Relaxed structures from a DFT study of these cases:
- Mn on Co's site in CoSi (P213)
- Mn on Si's site in CoSi (P213)

They can include metastable forms and reference structures, such as a clean host or a free molecule. Learned potentials proposed many of the starting structures, and made any amorphous part.

A periodic cell (Co107MnSi108, net moment 2 μB), relaxed in r2SCAN:
216
Lattice="13.1487 0 0 0 13.1487 0 0 0 13.1487" pbc="T T T"
Mn 0.615 0.615 0.615
Co 5.022 0.636 0.641
Co 9.4 0.633 0.642
Co 0.641 5.022 0.636
Co 5.022 5.021 0.638
Co 9.402 5.023 0.638
Co 0.642 9.4 0.633
Co 5.024 9.4 0.637
Co 9.404 9.402 0.637
Si 1.498 2.868 0.683
Si 5.888 2.876 0.686
Si 10.259 2.878 0.69
Si 1.509 7.259 0.685
Si 5.889 7.258 0.686
Si 10.272 7.259 0.685
Si 1.516 11.639 0.688
Si 5.892 11.641 0.687
Si 10.268 11.64 0.69
Si 2.868 0.683 1.498
Si 7.259 0.685 1.509
Si 11.639 0.688 1.516
Si 2.877 5.066 1.505
Si 7.259 5.068 1.507
Si 11.642 5.073 1.504
Si 2.879 9.449 1.506
Si 7.261 9.449 1.506
Si 11.643 9.445 1.503
Co 3.748 2.828 1.551
Co 8.125 2.83 1.556
Co 12.496 2.831 1.556
Co 3.746 7.211 1.554
Co 8.128 7.212 1.554
Co 12.512 7.213 1.553
Co 3.755 11.585 1.562
Co 8.127 11.593 1.556
Co 12.516 11.581 1.584
Co 1.551 3.748 2.828
Co 5.936 3.745 2.83
Co 10.322 3.747 2.829
Co 1.556 8.125 2.83
Co 5.938 8.125 2.83
Co 10.319 8.126 2.829
Co 1.556 12.496 2.831
Co 5.938 12.51 2.832
Co 10.315 12.51 2.835
Si 0.683 1.498 2.868
Si 5.066 1.505 2.877
Si 9.449 1.506 2.879
Si 0.686 5.888 2.876
Si 5.068 5.888 2.877
Si 9.451 5.889 2.878
Si 0.69 10.259 2.878
Si 5.073 10.268 2.879
Si 9.451 10.269 2.877
Co 2.828 1.551 3.748
Co 7.211 1.554 3.746
Si 3.696 3.696 3.696
Si 8.079 3.698 3.699
Si 12.463 3.698 3.701
Co 2.83 5.936 3.745
Co 7.212 5.936 3.745
Co 11.595 5.937 3.746
Si 3.699 8.079 3.698
Si 8.081 8.079 3.698
Si 12.463 8.079 3.699
Co 2.829 10.322 3.747
Co 7.214 10.317 3.746
Co 11.592 10.32 3.743
Si 3.701 12.463 3.698
Si 8.079 12.463 3.7
Si 12.458 12.469 3.705
Co 11.585 1.562 3.755
Co 0.636 0.641 5.022
Co 5.021 0.638 5.022
Co 9.4 0.637 5.024
Co 0.638 5.022 5.021
Co 5.02 5.02 5.02
Co 9.403 5.022 5.021
Co 0.638 9.402 5.023
Co 5.021 9.403 5.022
Co 9.405 9.404 5.022
Si 1.505 2.877 5.066
Si 5.888 2.877 5.068
Si 10.268 2.879 5.073
Si 1.507 7.259 5.068
Si 5.889 7.259 5.069
Si 10.271 7.26 5.069
Si 1.504 11.642 5.073
Si 5.889 11.642 5.069
Si 10.271 11.643 5.072
Si 2.876 0.686 5.888
Si 7.258 0.686 5.889
Si 11.641 0.687 5.892
Co 3.745 2.83 5.936
Co 8.125 2.83 5.938
Co 12.51 2.832 5.938
Si 2.877 5.068 5.888
Si 7.259 5.069 5.889
Si 11.642 5.069 5.889
Co 3.745 7.212 5.936
Co 8.127 7.212 5.936
Co 12.511 7.213 5.936
Si 2.878 9.451 5.889
Si 7.26 9.451 5.889
Si 11.643 9.451 5.889
Co 3.746 11.595 5.937
Co 8.127 11.595 5.938
Co 12.509 11.596 5.938
Co 1.554 3.746 7.211
Co 5.936 3.745 7.212
Co 10.317 3.746 7.214
Co 1.554 8.128 7.212
Co 5.936 8.127 7.212
Co 10.319 8.128 7.212
Co 1.553 12.512 7.213
Co 5.936 12.511 7.213
Co 10.317 12.51 7.214
Si 0.685 1.509 7.259
Si 5.068 1.507 7.259
Si 9.449 1.506 7.261
Si 0.686 5.889 7.258
Si 5.069 5.889 7.259
Si 9.451 5.889 7.26
Si 0.685 10.272 7.259
Si 5.069 10.271 7.26
Si 9.451 10.271 7.26
Co 2.83 1.556 8.125
Co 7.212 1.554 8.128
Co 11.593 1.556 8.127
Si 3.698 3.699 8.079
Si 8.079 3.698 8.081
Si 12.463 3.7 8.079
Co 2.83 5.938 8.125
Co 7.212 5.936 8.127
Co 11.595 5.938 8.127
Si 3.698 8.081 8.079
Si 8.08 8.08 8.08
Si 12.463 8.081 8.079
Co 2.829 10.319 8.126
Co 7.212 10.319 8.128
Co 11.595 10.319 8.128
Si 3.699 12.463 8.079
Si 8.079 12.463 8.081
Si 12.462 12.464 8.08
Co 0.633 0.642 9.4
Co 5.023 0.638 9.402
Co 9.402 0.637 9.404
Si 1.506 2.879 9.449
Co 0.637 5.024 9.4
Co 5.022 5.021 9.403
Co 9.404 5.022 9.405
Si 1.506 7.261 9.449
Co 0.637 9.404 9.402
Co 5.022 9.405 9.404
Co 9.403 9.403 9.403
Si 1.503 11.643 9.445
Si 5.889 2.878 9.451
Si 10.269 2.877 9.451
Si 5.889 7.26 9.451
Si 10.271 7.26 9.451
Si 5.889 11.643 9.451
Si 10.27 11.642 9.451
Si 2.878 0.69 10.259
Si 7.259 0.685 10.272
Si 11.64 0.69 10.268
Co 3.747 2.829 10.322
Co 8.126 2.829 10.319
Co 12.51 2.835 10.315
Si 2.879 5.073 10.268
Si 7.26 5.069 10.271
Si 11.643 5.072 10.271
Co 3.746 7.214 10.317
Co 8.128 7.212 10.319
Co 12.51 7.214 10.317
Si 2.877 9.451 10.269
Si 7.26 9.451 10.271
Si 11.642 9.451 10.27
Co 3.743 11.592 10.32
Co 8.128 11.595 10.319
Co 12.512 11.594 10.318
Si 0.688 1.516 11.639
Si 5.073 1.504 11.642
Si 9.445 1.503 11.643
Co 5.937 3.746 11.595
Co 10.32 3.743 11.592
Co 1.562 3.755 11.585
Si 0.687 5.892 11.641
Si 5.069 5.889 11.642
Si 9.451 5.889 11.643
Co 1.556 8.127 11.593
Co 5.938 8.127 11.595
Co 10.319 8.128 11.595
Si 0.69 10.268 11.64
Si 5.072 10.271 11.643
Si 9.451 10.27 11.642
Co 1.584 12.516 11.581
Co 5.938 12.509 11.596
Co 10.318 12.512 11.594
Co 2.831 1.556 12.496
Co 7.213 1.553 12.512
Co 11.581 1.584 12.516
Si 3.698 3.701 12.463
Si 8.079 3.699 12.463
Si 12.469 3.705 12.458
Co 2.832 5.938 12.51
Co 7.213 5.936 12.511
Co 11.596 5.938 12.509
Si 3.7 8.079 12.463
Si 8.081 8.079 12.463
Si 12.464 8.08 12.462
Co 2.835 10.315 12.51
Co 7.214 10.317 12.51
Co 11.594 10.318 12.512
Si 3.705 12.458 12.469
Si 8.08 12.462 12.464
Si 12.454 12.454 12.454

A periodic cell (Co108MnSi107, net moment 6 μB), relaxed in r2SCAN:
216
Lattice="13.1487 0 0 0 13.1487 0 0 0 13.1487" pbc="T T T"
Co 0.624 0.624 0.624
Co 5.019 0.634 0.626
Co 9.398 0.635 0.635
Co 0.626 5.019 0.634
Co 5.023 5.014 0.641
Co 9.407 5.024 0.635
Co 0.635 9.398 0.635
Co 5.022 9.402 0.64
Co 9.402 9.405 0.639
Si 1.489 2.866 0.664
Si 5.893 2.873 0.678
Si 10.27 2.877 0.679
Si 1.506 7.25 0.692
Si 5.887 7.253 0.693
Si 10.272 7.261 0.685
Si 1.499 11.633 0.678
Si 5.888 11.645 0.689
Si 10.267 11.641 0.684
Si 2.866 0.664 1.489
Si 7.25 0.692 1.506
Si 11.633 0.678 1.499
Co 3.728 2.783 1.461
Co 8.137 2.822 1.548
Co 12.492 2.818 1.534
Si 2.888 5.034 1.548
Si 7.272 5.081 1.498
Si 11.64 5.069 1.505
Si 2.877 9.448 1.505
Si 7.257 9.453 1.508
Si 11.641 9.451 1.505
Co 3.743 11.587 1.549
Co 12.504 11.59 1.55
Co 3.748 7.207 1.559
Co 8.13 7.218 1.556
Co 12.504 7.215 1.553
Co 8.123 11.598 1.556
Co 1.461 3.728 2.783
Co 10.319 3.747 2.828
Co 6.012 3.762 2.813
Co 1.548 8.137 2.822
Co 5.936 8.129 2.829
Co 10.318 8.133 2.829
Co 1.534 12.492 2.818
Co 5.926 12.527 2.831
Co 10.313 12.51 2.829
Si 0.664 1.489 2.866
Si 5.034 1.548 2.888
Si 9.448 1.505 2.877
Si 0.678 5.893 2.873
Si 5.054 5.859 2.898
Si 9.454 5.892 2.879
Si 0.679 10.27 2.877
Si 5.07 10.277 2.877
Si 9.448 10.275 2.878
Co 2.783 1.461 3.728
Co 11.587 1.549 3.743
Co 7.207 1.559 3.748
Mn 3.7 3.7 3.7
Si 8.101 3.695 3.705
Si 12.454 3.694 3.694
Co 11.593 5.942 3.746
Si 3.705 8.101 3.695
Si 8.081 8.088 3.697
Si 12.462 8.084 3.697
Co 2.828 10.319 3.747
Co 7.21 10.325 3.746
Co 11.59 10.319 3.746
Si 3.694 12.454 3.694
Si 8.072 12.471 3.697
Si 12.455 12.46 3.696
Co 7.218 5.947 3.753
Co 2.813 6.012 3.762
Co 0.634 0.626 5.019
Co 5.014 0.641 5.023
Co 9.402 0.64 5.022
Si 1.548 2.888 5.034
Co 0.641 5.023 5.014
Co 9.414 5.025 5.026
Co 0.635 9.407 5.024
Co 5.026 9.414 5.025
Co 9.404 9.408 5.022
Si 5.859 2.898 5.054
Si 10.277 2.877 5.07
Co 5.086 5.086 5.086
Si 1.498 7.272 5.081
Si 5.905 7.286 5.076
Si 10.275 7.266 5.07
Si 1.505 11.64 5.069
Si 10.269 11.646 5.069
Si 5.887 11.651 5.068
Si 2.873 0.678 5.893
Si 7.253 0.693 5.887
Si 11.645 0.689 5.888
Co 8.129 2.829 5.936
Co 12.527 2.831 5.926
Si 2.898 5.054 5.859
Si 7.286 5.076 5.905
Si 11.651 5.068 5.887
Co 3.753 7.218 5.947
Co 8.14 7.224 5.941
Co 12.51 7.215 5.939
Si 2.879 9.454 5.892
Si 7.263 9.46 5.893
Si 11.642 9.454 5.89
Co 3.746 11.593 5.942
Co 8.127 11.601 5.937
Co 12.508 11.595 5.937
Co 3.762 2.813 6.012
Co 1.559 3.748 7.207
Co 10.325 3.746 7.21
Co 5.947 3.753 7.218
Co 1.556 8.13 7.218
Co 5.941 8.14 7.224
Co 10.323 8.132 7.216
Co 1.553 12.504 7.215
Co 5.939 12.51 7.215
Co 10.32 12.513 7.212
Si 0.692 1.506 7.25
Si 5.081 1.498 7.272
Si 9.453 1.508 7.257
Si 0.693 5.887 7.253
Si 5.076 5.905 7.286
Si 9.46 5.893 7.263
Si 0.685 10.272 7.261
Si 5.07 10.275 7.266
Si 9.452 10.275 7.261
Co 2.822 1.548 8.137
Co 7.218 1.556 8.13
Co 11.598 1.556 8.123
Si 3.695 3.705 8.101
Si 8.088 3.697 8.081
Si 12.471 3.697 8.072
Co 2.829 5.936 8.129
Co 7.224 5.941 8.14
Co 11.601 5.937 8.127
Si 3.697 8.081 8.088
Si 8.085 8.085 8.085
Si 12.465 8.08 8.082
Co 2.829 10.318 8.133
Co 7.216 10.323 8.132
Co 11.596 10.32 8.129
Si 3.697 12.462 8.084
Si 8.082 12.465 8.08
Si 12.463 12.464 8.078
Co 0.635 0.635 9.398
Co 5.024 0.635 9.407
Co 9.405 0.639 9.402
Si 1.505 2.877 9.448
Si 10.275 2.878 9.448
Co 0.64 5.022 9.402
Co 5.025 5.026 9.414
Co 9.408 5.022 9.404
Co 0.639 9.402 9.405
Co 5.022 9.404 9.408
Co 9.406 9.406 9.406
Si 5.892 2.879 9.454
Si 1.508 7.257 9.453
Si 5.893 7.263 9.46
Si 10.275 7.261 9.452
Si 1.505 11.641 9.451
Si 5.89 11.642 9.454
Si 10.272 11.643 9.45
Si 2.877 0.679 10.27
Si 7.261 0.685 10.272
Si 11.641 0.684 10.267
Co 3.747 2.828 10.319
Co 8.133 2.829 10.318
Co 12.51 2.829 10.313
Si 2.877 5.07 10.277
Si 7.266 5.07 10.275
Si 11.646 5.069 10.269
Co 3.746 7.21 10.325
Co 8.132 7.216 10.323
Co 12.513 7.212 10.32
Si 2.878 9.448 10.275
Si 7.261 9.452 10.275
Si 11.643 9.45 10.272
Co 3.746 11.59 10.319
Co 8.129 11.596 10.32
Co 12.509 11.593 10.316
Si 0.678 1.499 11.633
Si 5.069 1.505 11.64
Si 9.451 1.505 11.641
Co 1.549 3.743 11.587
Co 5.942 3.746 11.593
Co 10.319 3.746 11.59
Si 0.689 5.888 11.645
Si 9.454 5.89 11.642
Co 1.556 8.123 11.598
Co 5.937 8.127 11.601
Co 10.32 8.129 11.596
Si 0.684 10.267 11.641
Si 5.069 10.269 11.646
Si 9.45 10.272 11.643
Co 1.55 12.504 11.59
Co 5.937 12.508 11.595
Co 10.316 12.509 11.593
Si 5.068 5.887 11.651
Co 2.818 1.534 12.492
Co 11.59 1.55 12.504
Co 7.215 1.553 12.504
Si 3.694 3.694 12.454
Si 8.084 3.697 12.462
Si 12.46 3.696 12.455
Co 2.831 5.926 12.527
Co 7.215 5.939 12.51
Co 11.595 5.937 12.508
Si 3.697 8.072 12.471
Si 8.08 8.082 12.465
Si 12.464 8.078 12.463
Co 2.829 10.313 12.51
Co 7.212 10.32 12.513
Co 11.593 10.316 12.509
Si 3.696 12.455 12.46
Si 8.078 12.463 12.464
Si 12.457 12.457 12.457
